Relaxed structures from a DFT study of a free-standing (100) film of 6 cation layers cut from rutile (P42/mnm) TiO2; 2×2 cell, with 3 H2O taken up on each face per 54 Å² cell

They can include metastable forms, forms that only their symmetry keeps from distorting, and reference structures, such as a clean host or a free molecule. Many lattices were held, and may come from another functional. Learned potentials proposed many of the starting structures, and made any amorphous part.

A film (12 H, 54 O and 24 Ti atoms), relaxed in r2SCAN+rVV10:
90
Lattice="5.9013 0 0 0 9.1678 0 0 0 30.1" pbc="T T F"
H 3.511 1.073 6.997
H 0.979 1.749 7.584
O 0.054 1.491 7.747
O 2.963 1.49 7.676
O 2.98 6.168 7.83
H 3.421 2.333 7.892
H 2.201 6.76 7.89
H 5.493 2.325 7.971
H 3.716 6.808 7.97
O 4.436 3.804 8.423
O 1.438 3.953 8.387
O 1.491 8.396 8.411
O 4.407 8.386 8.413
Ti 5.893 9.076 9.248
Ti 2.931 4.574 9.251
Ti 5.895 4.504 9.439
Ti 2.937 9.126 9.351
O 1.49 1.048 10.15
O 4.434 1.061 10.129
O 4.463 5.668 10.115
O 1.447 5.653 10.165
O 0.009 3.279 10.745
O 2.947 3.298 10.704
O 0.005 7.895 10.731
O 2.954 7.883 10.732
Ti 4.414 2.242 11.573
Ti 1.51 2.254 11.576
Ti 1.476 6.869 11.6
Ti 4.441 6.877 11.582
O 0.003 1.439 12.472
O 2.961 1.44 12.478
O 2.961 6.026 12.467
O 5.9 6.033 12.483
O 1.48 3.737 13.013
O 4.432 3.736 13.01
O 1.484 8.328 13.025
O 4.428 8.328 13.021
Ti 0.01 0.004 13.904
Ti 0.005 4.553 13.903
Ti 2.967 4.57 13.903
Ti 2.96 9.15 13.944
O 1.48 0.972 14.791
O 4.431 0.972 14.791
O 1.481 5.554 14.778
O 4.429 5.55 14.787
O 0.007 3.262 15.312
O 2.953 3.264 15.313
O 0.004 7.843 15.311
O 2.955 7.847 15.317
Ti 1.484 2.292 16.199
Ti 4.433 2.279 16.2
Ti 1.476 6.842 16.157
Ti 4.441 6.865 16.191
O 0.004 1.45 17.09
O 2.957 1.449 17.085
O 0.008 6.03 17.08
O 2.952 6.032 17.076
O 1.474 3.735 17.636
O 4.437 3.743 17.62
O 1.475 8.315 17.619
O 4.435 8.314 17.626
Ti 2.964 4.585 18.506
Ti 5.9 4.577 18.529
Ti 0.029 9.128 18.521
Ti 2.936 9.121 18.513
O 1.489 1.008 19.394
O 4.425 0.988 19.353
O 1.48 5.592 19.37
O 4.43 5.603 19.37
O 2.988 3.361 19.938
O 2.944 7.925 19.948
O 5.872 3.374 19.988
O 0 7.94 19.969
Ti 4.439 2.207 20.662
Ti 1.495 6.841 20.749
Ti 1.505 2.277 20.847
Ti 4.442 6.789 20.853
O 5.9 1.51 21.678
O 2.996 1.655 21.713
O 0.026 6.097 21.686
O 2.942 6.109 21.688
H 4.842 0.035 22.133
H 0.717 4.513 22.129
H 1.008 0.043 22.209
H 2.233 4.47 22.204
O 1.455 3.875 22.267
O 1.468 8.368 22.425
O 4.379 8.368 22.356
H 3.452 8.627 22.517
H 0.921 7.949 23.103

A film (12 H, 54 O and 24 Ti atoms), relaxed in r2SCAN+rVV10:
90
Lattice="5.9013 0 0 0 9.1678 0 0 0 29.9" pbc="T T F"
H 3.509 1.083 6.977
H 0.977 1.757 7.563
O 0.051 1.5 7.724
O 2.961 1.5 7.656
O 2.978 6.176 7.812
H 3.419 2.344 7.873
H 5.491 2.334 7.948
H 2.199 6.768 7.869
H 3.714 6.816 7.952
O 4.432 3.813 8.403
O 1.434 3.962 8.367
O 1.488 8.406 8.389
O 4.404 8.395 8.392
Ti 2.927 4.582 9.233
Ti 5.89 9.085 9.227
Ti 2.933 9.135 9.33
Ti 5.891 4.512 9.419
O 1.487 1.057 10.13
O 4.431 1.069 10.109
O 1.444 5.662 10.146
O 4.46 5.676 10.095
O 0.006 3.287 10.725
O 2.943 3.306 10.685
O 0.002 7.904 10.711
O 2.95 7.893 10.712
Ti 1.504 2.261 11.559
Ti 4.409 2.251 11.552
Ti 1.471 6.88 11.581
Ti 4.436 6.885 11.561
O 2.958 6.035 12.446
O 2.957 1.448 12.459
O 5.9 1.448 12.452
O 5.896 6.043 12.463
O 1.475 3.746 12.993
O 4.429 3.745 12.989
O 1.48 8.337 13.006
O 4.424 8.337 13.001
Ti 0 0.01 13.887
Ti 2.961 4.579 13.88
Ti 5.899 4.564 13.883
Ti 2.954 9.157 13.923
O 1.477 0.982 14.771
O 4.427 0.981 14.771
O 1.478 5.563 14.757
O 4.424 5.559 14.766
O 0.003 3.273 15.294
O 2.949 3.272 15.291
O 0 7.853 15.291
O 2.951 7.855 15.296
Ti 1.471 6.85 16.136
Ti 1.478 2.298 16.17
Ti 4.426 2.29 16.183
Ti 4.431 6.87 16.174
O 0 1.457 17.067
O 2.952 1.459 17.066
O 0.004 6.04 17.058
O 2.947 6.04 17.056
O 1.476 3.744 17.617
O 4.429 3.752 17.6
O 1.475 8.321 17.603
O 4.425 8.322 17.606
Ti 0.005 4.584 18.503
Ti 2.957 4.587 18.496
Ti 0.017 9.133 18.489
Ti 2.923 9.142 18.501
O 4.436 1 19.327
O 4.418 5.616 19.344
O 1.489 1.018 19.371
O 1.47 5.608 19.352
O 3.014 3.375 19.938
O 5.898 3.386 19.948
O 2.92 7.949 19.945
O 5.863 7.948 19.945
Ti 4.488 2.211 20.643
Ti 1.544 2.279 20.833
Ti 4.413 6.801 20.797
Ti 1.459 6.856 20.75
O 0.041 1.577 21.66
O 3.045 1.601 21.679
O 2.907 6.112 21.665
O 5.88 6.1 21.659
H 0.723 4.468 22.143
H 2.24 4.525 22.13
H 0.897 0.045 22.165
H 3.929 0.057 22.178
O 1.503 3.882 22.244
O 1.27 8.339 22.431
O 4.229 8.326 22.444
H 0.534 7.945 22.923
H 3.448 7.982 22.903

A film (12 H, 54 O and 24 Ti atoms), relaxed in r2SCAN+rVV10:
90
Lattice="5.9013 0 0 0 9.1678 0 0 0 29.8" pbc="T T F"
H 0.936 5.656 7.005
H 3.928 5.698 7.027
O 3.145 6.039 7.485
O 0.2 6.051 7.497
O 5.872 1.593 7.684
H 0.75 2.181 7.789
H 5.134 2.235 7.797
H 0.574 6.924 7.762
H 3.442 6.939 7.753
O 1.494 3.812 8.273
O 4.466 3.826 8.266
O 1.431 8.456 8.273
O 4.329 8.482 8.256
Ti 2.961 4.515 9.133
Ti 5.831 9.16 9.098
Ti 0.013 4.569 9.181
Ti 2.883 9.094 9.289
O 1.476 1.101 9.984
O 4.361 1.089 9.992
O 1.51 5.662 9.985
O 4.453 5.663 9.986
O 0.001 3.322 10.579
O 2.958 3.331 10.586
O 2.938 7.883 10.606
O 5.885 7.9 10.562
Ti 1.471 2.305 11.435
Ti 4.419 2.295 11.429
Ti 1.458 6.844 11.443
Ti 4.454 6.859 11.428
O 2.946 1.467 12.331
O 5.899 1.459 12.314
O 2.95 6.037 12.326
O 5.899 6.036 12.329
O 1.471 3.757 12.872
O 4.427 3.753 12.874
O 1.474 8.339 12.864
O 4.423 8.341 12.865
Ti 2.95 0.004 13.75
Ti 5.9 0.011 13.758
Ti 2.957 4.589 13.758
Ti 5.895 4.564 13.791
O 1.471 0.986 14.639
O 4.427 0.988 14.636
O 1.473 5.569 14.634
O 4.425 5.567 14.639
O 0.002 3.275 15.17
O 2.946 3.275 15.166
O 2.948 7.865 15.16
O 5.9 7.863 15.157
Ti 1.483 2.29 16.041
Ti 1.478 6.869 16.009
Ti 4.427 6.894 16.045
Ti 4.422 2.283 16.05
O 2.951 1.459 16.937
O 5.9 1.46 16.938
O 0.002 6.053 16.928
O 2.947 6.05 16.925
O 1.475 3.75 17.483
O 4.428 3.758 17.467
O 1.474 8.328 17.475
O 4.425 8.331 17.477
Ti 0.004 4.593 18.361
Ti 2.957 4.592 18.362
Ti 0.018 9.14 18.364
Ti 2.923 9.145 18.381
O 1.489 1.022 19.241
O 4.435 1.007 19.196
O 1.47 5.615 19.219
O 4.416 5.623 19.213
O 3.011 3.383 19.805
O 5.897 3.394 19.814
O 2.921 7.953 19.818
O 5.863 7.953 19.818
Ti 4.488 2.223 20.51
Ti 1.456 6.855 20.62
Ti 1.543 2.288 20.702
Ti 4.411 6.802 20.667
O 0.04 1.584 21.527
O 3.044 1.609 21.545
O 2.906 6.114 21.534
O 5.879 6.1 21.528
H 0.901 0.048 22.036
H 3.939 0.063 22.046
H 0.722 4.473 22.015
H 2.238 4.529 22.004
O 1.501 3.886 22.118
O 1.271 8.342 22.303
O 4.228 8.33 22.315
H 0.534 7.951 22.795
H 3.44 7.993 22.769

A film (12 H, 54 O and 24 Ti atoms), relaxed in r2SCAN+rVV10:
90
Lattice="5.9013 0 0 0 9.1678 0 0 0 29.5" pbc="T T F"
H 3.381 1.611 6.977
H 0.845 1.508 7.218
O 5.818 1.407 7.515
O 2.665 1.511 7.615
H 5.456 2.292 7.732
O 3 6.135 7.653
H 2.195 6.682 7.76
H 3.704 6.82 7.751
H 1.847 2.951 7.903
O 1.539 3.861 8.167
O 4.563 3.878 8.225
O 1.408 8.332 8.245
O 4.333 8.372 8.211
Ti 2.867 0.101 8.929
Ti 3.137 4.581 9.111
Ti 5.824 9.051 9.065
Ti 0.058 4.545 9.333
O 4.411 1.044 9.94
O 1.482 5.663 9.897
O 1.427 1.023 9.968
O 4.501 5.626 9.969
O 2.964 3.283 10.5
O 2.952 7.881 10.54
O 5.874 7.882 10.542
O 0.028 3.275 10.567
Ti 1.514 6.942 11.346
Ti 1.501 2.202 11.39
Ti 4.408 2.206 11.379
Ti 4.386 7 11.466
O 2.962 1.422 12.288
O 5.9 1.428 12.288
O 0.007 6.02 12.279
O 2.937 6.021 12.261
O 1.479 3.718 12.819
O 4.427 3.731 12.809
O 1.475 8.324 12.835
O 4.427 8.314 12.846
Ti 0.007 4.643 13.599
Ti 2.947 4.554 13.69
Ti 0.032 0 13.756
Ti 2.929 0.012 13.82
O 1.478 0.963 14.604
O 4.424 0.97 14.607
O 1.48 5.542 14.587
O 4.425 5.545 14.58
O 2.956 3.262 15.119
O 5.899 3.26 15.126
O 2.954 7.835 15.132
O 5.899 7.832 15.126
Ti 4.465 2.332 15.972
Ti 1.471 6.82 16.014
Ti 4.436 6.819 15.962
Ti 1.45 2.412 16.065
O 2.95 1.437 16.892
O 0.001 1.453 16.902
O 2.954 6.026 16.897
O 5.9 6.011 16.886
O 1.487 3.734 17.431
O 1.465 8.31 17.424
O 4.434 8.307 17.421
O 4.424 3.724 17.454
Ti 2.972 0.05 18.185
Ti 5.877 9.125 18.321
Ti 2.987 4.578 18.367
Ti 5.852 4.607 18.414
O 1.484 0.953 19.17
O 4.411 0.976 19.205
O 1.457 5.594 19.184
O 4.453 5.566 19.213
O 2.941 7.89 19.714
O 0.039 3.339 19.801
O 2.909 3.339 19.756
O 0.006 7.899 19.774
Ti 1.468 2.176 20.484
Ti 1.568 6.857 20.525
Ti 4.409 2.227 20.69
Ti 4.361 7.078 20.715
O 2.955 6.089 21.448
O 0.018 1.509 21.509
O 2.905 1.642 21.541
O 0.036 6.039 21.624
H 3.659 4.456 21.938
H 5.177 4.48 21.882
O 4.43 3.859 22.046
H 1.083 9.135 22.044
O 4.349 8.275 22.118
H 4.868 9.096 22.112
O 1.564 8.294 22.162
H 2.506 8.53 22.33
H 0.112 6.39 22.523

A film (12 H, 54 O and 24 Ti atoms), relaxed in r2SCAN+rVV10:
90
Lattice="5.9013 0 0 0 9.1678 0 0 0 29.3" pbc="T T F"
H 4.529 4.1 6.99
H 1.04 6.209 7.181
O 0.095 5.983 7.345
O 2.871 5.961 7.409
H 3.396 6.778 7.414
O 2.947 1.569 7.455
H 5.522 6.827 7.455
H 2.179 2.169 7.571
H 3.698 2.187 7.618
O 4.46 3.731 7.882
O 4.437 8.378 7.987
O 1.423 8.516 7.953
O 1.477 3.781 8.065
Ti 2.884 4.755 8.812
Ti 2.928 9.108 8.791
Ti 0.082 4.543 8.987
Ti 5.886 9.049 9.016
O 1.433 1.031 9.744
O 4.459 1.034 9.7
O 4.434 5.598 9.739
O 1.459 5.582 9.803
O 2.975 3.259 10.296
O 5.88 3.283 10.32
O 0.008 7.819 10.327
O 2.929 7.841 10.293
Ti 4.362 2.301 11.106
Ti 1.485 2.245 11.157
Ti 4.393 6.85 11.18
Ti 1.507 6.915 11.287
O 0.008 1.424 12.079
O 2.945 1.415 12.055
O 2.956 6.012 12.08
O 5.89 6.011 12.082
O 1.473 3.726 12.601
O 4.423 3.715 12.612
O 1.471 8.299 12.607
O 4.424 8.313 12.595
Ti 5.897 4.57 13.434
Ti 5.858 0.039 13.456
Ti 2.939 4.531 13.535
Ti 2.923 0.032 13.566
O 1.481 0.956 14.386
O 4.418 0.958 14.387
O 1.477 5.523 14.374
O 4.42 5.52 14.374
O 2.953 3.236 14.908
O 5.895 3.235 14.908
O 2.951 7.83 14.893
O 5.896 7.823 14.894
Ti 4.437 6.839 15.727
Ti 1.448 2.341 15.836
Ti 4.457 2.314 15.793
Ti 1.458 6.848 15.774
O 2.952 1.421 16.679
O 5.895 1.435 16.688
O 2.949 6.029 16.676
O 5.898 6.01 16.663
O 1.485 3.719 17.198
O 4.419 3.715 17.217
O 1.461 8.305 17.206
O 4.432 8.299 17.204
Ti 2.965 0.016 17.982
Ti 2.956 4.575 18.105
Ti 5.869 9.108 18.127
Ti 5.838 4.617 18.177
O 1.481 0.941 18.949
O 4.408 0.958 18.987
O 1.452 5.583 18.965
O 4.45 5.561 18.987
O 2.91 3.335 19.518
O 2.935 7.869 19.495
O 0.031 3.335 19.563
O 0.006 7.881 19.559
Ti 1.466 2.184 20.249
Ti 1.561 6.835 20.312
Ti 4.404 2.233 20.463
Ti 4.355 7.047 20.492
O 2.95 6.072 21.236
O 0.015 1.513 21.278
O 2.899 1.645 21.31
O 0.034 6.025 21.414
H 3.655 4.448 21.719
H 5.175 4.47 21.668
O 4.426 3.851 21.826
H 1.083 9.131 21.808
O 1.563 8.29 21.934
O 4.349 8.264 21.879
H 4.866 9.086 21.866
H 2.505 8.527 22.098
H 0.105 6.383 22.31

A film (12 H, 54 O and 24 Ti atoms), relaxed in r2SCAN+rVV10:
90
Lattice="5.9013 0 0 0 9.1678 0 0 0 29.8" pbc="T T F"
H 3.366 1.581 7.02
H 0.859 1.485 7.269
O 5.825 1.386 7.547
O 2.659 1.493 7.669
O 2.996 6.127 7.676
H 5.462 2.271 7.759
H 2.192 6.676 7.789
H 3.701 6.811 7.775
H 1.848 2.937 7.938
O 1.538 3.85 8.195
O 4.331 8.356 8.246
O 4.564 3.875 8.25
O 1.405 8.311 8.286
Ti 2.865 0.067 8.982
Ti 3.137 4.579 9.129
Ti 5.821 9.032 9.101
Ti 0.059 4.546 9.361
O 1.483 5.653 9.926
O 1.422 1.012 10.006
O 4.413 1.033 9.976
O 4.498 5.617 9.997
O 2.964 3.275 10.526
O 0.027 3.27 10.596
O 2.951 7.873 10.574
O 5.873 7.871 10.578
Ti 1.503 2.206 11.404
Ti 4.41 2.206 11.396
Ti 1.538 6.941 11.379
Ti 4.428 6.957 11.532
O 2.962 1.423 12.318
O 5.9 1.43 12.319
O 0.003 6.013 12.318
O 2.94 6.013 12.298
O 1.48 3.714 12.85
O 4.426 3.725 12.842
O 1.477 8.328 12.867
O 4.425 8.316 12.879
Ti 2.95 4.536 13.726
Ti 0.009 4.584 13.678
Ti 0.027 0.027 13.775
Ti 2.93 0.038 13.817
O 1.479 0.966 14.633
O 4.425 0.97 14.636
O 1.48 5.549 14.617
O 4.423 5.551 14.611
O 2.955 3.266 15.152
O 5.9 3.268 15.159
O 2.953 7.84 15.157
O 5.9 7.839 15.155
Ti 1.488 6.841 16.002
Ti 4.427 6.847 15.952
Ti 4.436 2.303 16.054
Ti 1.465 2.384 16.119
O 2.954 1.447 16.927
O 0.001 1.456 16.937
O 2.952 6.032 16.919
O 5.9 6.017 16.905
O 1.484 3.742 17.476
O 4.412 3.737 17.495
O 1.473 8.312 17.453
O 4.437 8.307 17.454
Ti 5.853 4.69 18.33
Ti 2.971 9.105 18.322
Ti 2.971 4.647 18.408
Ti 5.881 9.099 18.357
O 1.502 0.995 19.181
O 4.443 1.011 19.247
O 1.445 5.602 19.205
O 4.427 5.595 19.211
O 0.078 3.343 19.79
O 2.904 7.921 19.768
O 5.885 7.938 19.798
O 2.955 3.377 19.86
Ti 1.537 2.246 20.428
Ti 4.606 2.288 20.64
Ti 1.392 6.786 20.68
Ti 4.33 7 20.801
O 0.136 1.59 21.528
O 2.88 6.06 21.492
O 5.804 6.103 21.526
O 3.017 1.569 21.59
H 3.336 0.656 21.85
H 1.02 0.011 22.028
H 3.671 4.404 21.984
H 5.178 4.544 21.989
O 4.476 3.857 22.092
O 4.133 8.406 22.13
O 1.388 8.295 22.239
H 2.318 8.397 22.53
H 4.84 8.486 22.78
